Relaxed structures: I41/amd Sn(110) on Fd-3m La2Hf2O7(110)

12 cells of Sn(110) on 2 of La2Hf2O7(110), with [1-1-1] along [1-1-2]; the film is strained by +4.4% and −1.0% in the plane and −0.9% along its normal. The learned potential PET-MAD placed the film on the substrate, for up to three pairs of terminations. DFT then relaxed up to 6 Å on each side of the interface, with the rest of the substrate held and the rest of the film rigid, and the same atoms of each slab alone.

The interface (Hf40La40O140Sn72), relaxed in r2SCAN+rVV10:
292
Lattice="7.5917 10.7363 0 -7.5917 10.7363 0 0 0 44.8" pbc="T T F"
O -1.687 8.106 6.941
O 1.687 8.109 6.936
O -1.687 18.842 6.941
O 1.687 18.846 6.936
La -3.802 9.571 7.146
La 3.79 9.571 7.146
Hf -0.002 9.229 7.28
Hf -0.002 19.966 7.28
O -6.116 10.749 7.497
O -1.474 10.747 7.496
O 1.476 10.749 7.497
O 6.118 10.747 7.496
O -3.795 11.459 8.775
O 3.797 11.459 8.775
La -1.923 6.697 8.907
La 1.924 6.697 8.908
La -1.923 17.433 8.907
La 1.924 17.433 8.908
O 0 2.124 9.028
O 0.001 5.505 9.045
O -3.799 8.301 8.963
O 3.793 8.301 8.963
O 0 12.86 9.028
O -3.795 15.921 9.017
O 3.796 15.921 9.017
O 0.001 16.241 9.045
O 0.002 8.545 9.092
Hf -5.787 11.939 9.098
Hf -1.804 11.936 9.098
Hf 1.805 11.939 9.098
Hf 5.788 11.936 9.098
O 0.002 19.281 9.092
O -5.336 13.437 10.463
O -2.256 13.439 10.46
O 2.256 13.437 10.463
O 5.335 13.439 10.46
O -6.011 10.7 10.6
O -1.582 10.699 10.602
O 1.581 10.7 10.6
O 6.009 10.699 10.602
La -0.002 4.045 10.763
Hf -3.797 14.834 10.789
La -0.002 14.781 10.763
Hf 3.795 14.834 10.789
La -3.796 9.255 11.004
Hf 0 9.324 10.99
La 3.795 9.255 11.004
Hf 0 20.06 10.99
O -2.237 5.362 11.287
O 2.236 5.364 11.286
O -1.578 8.072 11.273
O 1.579 8.074 11.276
O -2.237 16.099 11.287
O 2.236 16.1 11.286
O -1.578 18.808 11.273
O 1.579 18.81 11.276
O 0 2.684 12.809
O 0 5.849 12.809
Hf -1.898 6.71 12.809
Hf 1.898 6.71 12.809
O -3.796 7.572 12.809
O 3.796 7.572 12.809
O 0 10.256 12.809
O -3.796 10.736 12.809
O 3.796 10.736 12.809
La -5.694 12.078 12.809
La -1.898 12.078 12.809
La 1.898 12.078 12.809
La 5.694 12.078 12.809
O 0 13.42 12.809
O -3.796 13.901 12.809
O 3.796 13.901 12.809
O 0 16.585 12.809
Hf -1.898 17.446 12.809
Hf 1.898 17.446 12.809
O 0 20.992 12.809
O -2.238 5.368 14.367
O 2.238 5.368 14.367
O -1.558 8.052 14.367
O 1.558 8.052 14.367
O -2.238 16.104 14.367
O 2.238 16.104 14.367
O -1.558 18.789 14.367
O 1.558 18.788 14.367
La 0 4.026 14.707
La -3.796 9.394 14.707
Hf 0 9.394 14.707
La 3.796 9.394 14.707
Hf -3.796 14.762 14.707
La 0 14.762 14.707
Hf 3.796 14.762 14.707
Hf 0 20.131 14.707
O -6.034 10.736 15.047
O -1.558 10.736 15.047
O 1.558 10.736 15.047
O 6.034 10.736 15.047
O -5.354 13.42 15.047
O -2.238 13.42 15.047
O 2.238 13.42 15.047
O 5.354 13.42 15.047
O 0 2.203 16.605
O 0 5.368 16.605
La -1.898 6.71 16.605
La 1.898 6.71 16.605
O -3.796 8.052 16.605
O 3.796 8.052 16.605
O 0 8.533 16.605
O -3.796 11.217 16.605
O 3.796 11.217 16.605
Hf -5.694 12.078 16.605
Hf -1.898 12.078 16.605
Hf 1.898 12.078 16.605
Hf 5.694 12.078 16.605
O 0 12.94 16.605
O -3.796 15.624 16.605
O 3.796 15.624 16.605
O 0 16.104 16.605
La -1.898 17.446 16.605
La 1.898 17.446 16.605
O 0 19.269 16.605
O -6.034 10.736 18.163
O -1.558 10.736 18.163
O 1.558 10.736 18.163
O 6.034 10.736 18.163
O -5.354 13.42 18.163
O -2.238 13.42 18.163
O 2.238 13.42 18.163
O 5.354 13.42 18.163
La 0 4.026 18.503
La -3.796 9.394 18.503
Hf 0 9.394 18.503
La 3.796 9.394 18.503
Hf -3.796 14.762 18.503
La 0 14.762 18.503
Hf 3.796 14.762 18.503
Hf 0 20.131 18.503
O -2.238 5.368 18.843
O 2.238 5.368 18.843
O -1.558 8.052 18.843
O 1.558 8.052 18.843
O -2.238 16.104 18.843
O 2.238 16.104 18.843
O -1.558 18.789 18.843
O 1.558 18.788 18.843
O -0.005 2.717 20.443
O -0.013 5.885 20.363
Hf -1.896 6.679 20.396
Hf 1.885 6.664 20.404
O -3.796 7.595 20.406
O 3.792 7.569 20.413
O 0.003 10.268 20.4
O -3.799 10.761 20.399
O 3.796 10.751 20.405
La 1.907 12.12 20.374
La 5.684 12.123 20.391
La -5.669 12.158 20.402
La -1.934 12.158 20.381
O -0.002 13.441 20.424
O -3.799 13.908 20.426
O 3.81 13.922 20.428
O 0.007 16.613 20.371
Hf -1.892 17.407 20.395
Hf 1.896 17.418 20.383
O -0.01 21.014 20.401
O 2.207 5.31 21.904
O -1.56 8.055 21.944
O -2.228 16.069 21.921
O 2.273 16.117 21.944
O -1.562 18.782 21.941
O 1.555 18.799 21.928
O -2.254 5.375 21.968
O 1.561 8.038 21.966
La -3.79 9.325 22.235
Hf 0.013 9.331 22.216
La 3.784 9.271 22.234
Hf -0.013 20.087 22.226
Hf -3.813 14.834 22.441
Hf 3.81 14.783 22.367
La 0.016 4.001 22.497
La -0.024 14.737 22.461
O -6.008 10.708 22.622
O -1.584 10.707 22.605
O 1.596 10.713 22.594
O 5.985 10.7 22.615
O -2.27 13.435 22.738
O 2.237 13.443 22.668
O 5.332 13.42 22.737
O -5.336 13.422 22.751
O -0.016 5.532 24.134
Hf -1.819 11.949 24.098
Hf 5.758 11.932 24.135
Hf -5.768 11.954 24.145
Hf 1.829 11.998 24.073
O -0.006 12.856 24.125
O 0.017 16.251 24.113
La 1.892 17.489 24.098
O 0.001 19.27 24.139
O -0.009 2.073 24.153
La -1.888 6.755 24.221
O -0.07 8.573 24.159
O 3.778 15.756 24.245
O -3.81 15.921 24.163
La -1.935 17.42 24.211
O -3.784 8.263 24.265
O 3.802 8.273 24.284
La 1.935 6.699 24.364
O -3.792 11.375 24.351
O 3.782 11.441 24.389
O 6.084 10.607 25.646
O 1.457 10.711 25.586
O -6.089 10.609 25.659
O -1.503 10.747 25.697
Hf 0.036 9.32 25.963
Hf -0.018 19.977 25.981
La 3.666 9.643 26.136
La -3.774 9.664 26.12
O 1.667 8.141 26.257
O -1.598 18.662 26.344
O 1.63 18.683 26.314
O -1.704 8.134 26.374
Sn 3.907 15.28 26.375
Sn 1.866 2.93 27.139
Sn -0.831 14.912 27.092
Sn -1.262 2.724 27.313
Sn 1.84 13.273 27.286
Sn 1.614 16.874 27.458
Sn 0.234 5.464 27.618
Sn -2.545 17.385 27.815
Sn -1.489 7.793 28.494
Sn -4.119 11.829 29.016
Sn 1.723 10.181 29.116
Sn 4.22 12.22 29.158
Sn 0.136 20.136 29.187
Sn 2.81 4.738 29.362
Sn -3.759 6.115 29.383
Sn 4.77 9.148 29.641
Sn -1.196 10.676 29.555
Sn -1.986 13.818 29.562
Sn 0.449 1.621 29.734
Sn -0.334 16.954 29.755
Sn 1.427 7.33 29.936
Sn -4.58 8.936 29.875
Sn -1.338 4.354 29.969
Sn 1.734 14.354 30.008
Sn 1.234 3.891 31.798
Sn 6.044 11.136 31.795
Sn -0.741 6.76 31.925
Sn 3.775 7.547 31.894
Sn -2.478 9.347 31.9
Sn -4.603 12.096 31.945
Sn -0.109 12.95 31.865
Sn 4.32 13.742 31.851
Sn -2.086 15.704 31.93
Sn 1.674 10.405 31.992
Sn 2.484 16.589 32.011
Sn 0.581 19.224 31.96
Sn -0.732 2.733 33.892
Sn -2.63 5.417 33.892
Sn 1.799 6.311 33.892
Sn -4.528 8.101 33.892
Sn -0.099 8.995 33.892
Sn 4.329 9.89 33.892
Sn -6.426 10.785 33.892
Sn -1.997 11.68 33.892
Sn 2.431 12.574 33.892
Sn -3.895 14.364 33.892
Sn 0.533 15.258 33.892
Sn -1.365 17.942 33.892
Sn 1.775 2.636 35.997
Sn -0.123 5.32 35.997
Sn 4.306 6.215 35.997
Sn -2.021 8.004 35.997
Sn 2.408 8.899 35.997
Sn 6.836 9.793 35.997
Sn -3.919 10.688 35.997
Sn 0.51 11.583 35.997
Sn 4.938 12.477 35.997
Sn -1.388 14.267 35.997
Sn 3.04 15.161 35.997
Sn 1.142 17.846 35.997
Sn -0.069 1.329 37.901
Sn -1.967 4.013 37.901
Sn 2.461 4.908 37.901
Sn -3.865 6.697 37.901
Sn 0.563 7.592 37.901
Sn 4.992 8.487 37.901
Sn -5.763 9.381 37.901
Sn -1.335 10.276 37.901
Sn 3.094 11.171 37.901
Sn -3.232 12.96 37.901
Sn 1.196 13.855 37.901
Sn -0.702 16.539 37.901

The strained slab of I41/amd Sn(110) alone (Sn72), relaxed in r2SCAN+rVV10:
72
Lattice="7.5917 10.7363 0 -7.5917 10.7363 0 0 0 24" pbc="T T F"
Sn 0.433 5.541 6.896
Sn -1.47 8.228 6.878
Sn 2.953 9.122 6.885
Sn -3.367 10.903 6.893
Sn 1.051 11.812 6.88
Sn 5.487 12.694 6.889
Sn -5.266 13.594 6.882
Sn -0.84 14.491 6.883
Sn 3.59 15.387 6.885
Sn -2.743 17.187 6.881
Sn 1.693 18.063 6.89
Sn -0.208 20.752 6.88
Sn 0.323 1.698 8.788
Sn -1.58 4.383 8.79
Sn 2.862 5.274 8.791
Sn -3.469 7.07 8.79
Sn 0.949 7.965 8.79
Sn 5.374 8.871 8.79
Sn -5.38 9.752 8.789
Sn -0.939 10.642 8.791
Sn 3.466 11.553 8.784
Sn -2.842 13.331 8.786
Sn 1.579 14.236 8.789
Sn -0.327 16.919 8.787
Sn 1.235 3.925 10.998
Sn -0.661 6.604 11.001
Sn 3.762 7.503 10.999
Sn -2.559 9.293 11.002
Sn 1.875 10.178 11.001
Sn 6.307 11.077 11.002
Sn -4.456 11.973 10.999
Sn -0.032 12.873 10.999
Sn 4.408 13.751 10.997
Sn -1.924 15.545 10.999
Sn 2.508 16.443 11
Sn 0.613 19.118 11
Sn -0.729 2.692 13.026
Sn -2.627 5.377 13.026
Sn 1.802 6.271 13.026
Sn -4.525 8.061 13.026
Sn -0.096 8.955 13.026
Sn 4.332 9.85 13.026
Sn -6.423 10.745 13.026
Sn -1.994 11.639 13.026
Sn 2.434 12.534 13.026
Sn -3.892 14.324 13.026
Sn 0.536 15.218 13.026
Sn -1.361 17.902 13.026
Sn 1.778 2.596 15.13
Sn -0.12 5.28 15.13
Sn 4.309 6.174 15.13
Sn -2.018 7.964 15.13
Sn 2.411 8.858 15.13
Sn 6.839 9.753 15.13
Sn -3.916 10.648 15.13
Sn 0.513 11.543 15.13
Sn 4.941 12.437 15.13
Sn -1.385 14.227 15.13
Sn 3.044 15.121 15.13
Sn 1.146 17.805 15.13
Sn -0.066 1.289 17.034
Sn -1.964 3.973 17.034
Sn 2.464 4.868 17.034
Sn -3.862 6.657 17.034
Sn 0.567 7.552 17.034
Sn 4.995 8.447 17.034
Sn -5.76 9.341 17.034
Sn -1.331 10.236 17.034
Sn 3.097 11.131 17.034
Sn -3.229 12.92 17.034
Sn 1.199 13.815 17.034
Sn -0.699 16.499 17.034
